Relaxed structures: Fr3YLu2S6

Hydrostatic pressure was applied to Fr3YLu2S6. The atoms and the lattice relaxed at each pressure.

Fr3YLu2S6 (C2/m), at 1 GPa, relaxed in HSE06:
{"group": "C2/m", "cell": {"a": 6.979, "b": 12.087, "c": 8.432, "beta": 106.02}, "sites": [["Fr", "2a", 0, 0, 0], ["Fr", "4g", 0, 0.3339, 0], ["Lu", "4h", 0, 0.1667, 0.5], ["S", "4i", 0.2216, 0, 0.6772], ["S", "8j", 0.2279, 0.3313, 0.6776], ["Y", "2d", 0, 0.5, 0.5]]}

Fr3YLu2S6 (C2/m), at 1 GPa, relaxed in PBEsol:
{"group": "C2/m", "cell": {"a": 6.869, "b": 11.898, "c": 8.334, "beta": 105.95}, "sites": [["Fr", "2a", 0, 0, 0], ["Fr", "4g", 0, 0.3341, 0], ["Lu", "4h", 0, 0.1667, 0.5], ["S", "4i", 0.2211, 0, 0.6788], ["S", "8j", 0.229, 0.3308, 0.6792], ["Y", "2d", 0, 0.5, 0.5]]}

Fr3YLu2S6 (C2/m), at 1 GPa, relaxed in r2SCAN:
{"group": "C2/m", "cell": {"a": 6.959, "b": 12.053, "c": 8.467, "beta": 105.9}, "sites": [["Fr", "2a", 0, 0, 0], ["Fr", "4g", 0, 0.3341, 0], ["Lu", "4h", 0, 0.1667, 0.5], ["S", "4i", 0.2202, 0, 0.6765], ["S", "8j", 0.2283, 0.3306, 0.6769], ["Y", "2d", 0, 0.5, 0.5]]}

Fr3YLu2S6 (C2/m), at 2 GPa, relaxed in HSE06:
{"group": "C2/m", "cell": {"a": 6.93, "b": 12.004, "c": 8.381, "beta": 106.0}, "sites": [["Fr", "2a", 0, 0, 0], ["Fr", "4g", 0, 0.334, 0], ["Lu", "4h", 0, 0.1667, 0.5], ["S", "4i", 0.222, 0, 0.6785], ["S", "8j", 0.2284, 0.3312, 0.6789], ["Y", "2d", 0, 0.5, 0.5]]}

Fr3YLu2S6 (C2/m), at 2 GPa, relaxed in PBEsol:
{"group": "C2/m", "cell": {"a": 6.821, "b": 11.815, "c": 8.292, "beta": 105.92}, "sites": [["Fr", "2a", 0, 0, 0], ["Fr", "4g", 0, 0.3342, 0], ["Lu", "4h", 0, 0.1667, 0.5], ["S", "4i", 0.2215, 0, 0.68], ["S", "8j", 0.2294, 0.3307, 0.6805], ["Y", "2d", 0, 0.5, 0.5]]}

Fr3YLu2S6 (C2/m), at 2 GPa, relaxed in r2SCAN:
{"group": "C2/m", "cell": {"a": 6.912, "b": 11.972, "c": 8.42, "beta": 105.88}, "sites": [["Fr", "2a", 0, 0, 0], ["Fr", "4g", 0, 0.3341, 0], ["Lu", "4h", 0, 0.1667, 0.5], ["S", "4i", 0.2204, 0, 0.6776], ["S", "8j", 0.2288, 0.3306, 0.6781], ["Y", "2d", 0, 0.5, 0.5]]}

Fr3YLu2S6 (C2/m), at 4 GPa, relaxed in HSE06:
{"group": "C2/m", "cell": {"a": 6.843, "b": 11.852, "c": 8.302, "beta": 105.95}, "sites": [["Fr", "2a", 0, 0, 0], ["Fr", "4g", 0, 0.3341, 0], ["Lu", "4h", 0, 0.1667, 0.5], ["S", "4i", 0.2227, 0, 0.6806], ["S", "8j", 0.2291, 0.3313, 0.681], ["Y", "2d", 0, 0.5, 0.5]]}

Fr3YLu2S6 (C2/m), at 4 GPa, relaxed in PBEsol:
{"group": "C2/m", "cell": {"a": 6.735, "b": 11.665, "c": 8.221, "beta": 105.85}, "sites": [["Fr", "2a", 0, 0, 0], ["Fr", "4g", 0, 0.3343, 0], ["Lu", "4h", 0, 0.1667, 0.5], ["S", "4i", 0.2222, 0, 0.682], ["S", "8j", 0.2301, 0.3307, 0.6826], ["Y", "2d", 0, 0.5, 0.5]]}

Fr3YLu2S6 (C2/m), at 4 GPa, relaxed in r2SCAN:
{"group": "C2/m", "cell": {"a": 6.828, "b": 11.827, "c": 8.341, "beta": 105.84}, "sites": [["Fr", "2a", 0, 0, 0], ["Fr", "4g", 0, 0.3342, 0], ["Lu", "4h", 0, 0.1667, 0.5], ["S", "4i", 0.2212, 0, 0.6796], ["S", "8j", 0.2294, 0.3306, 0.6801], ["Y", "2d", 0, 0.5, 0.5]]}
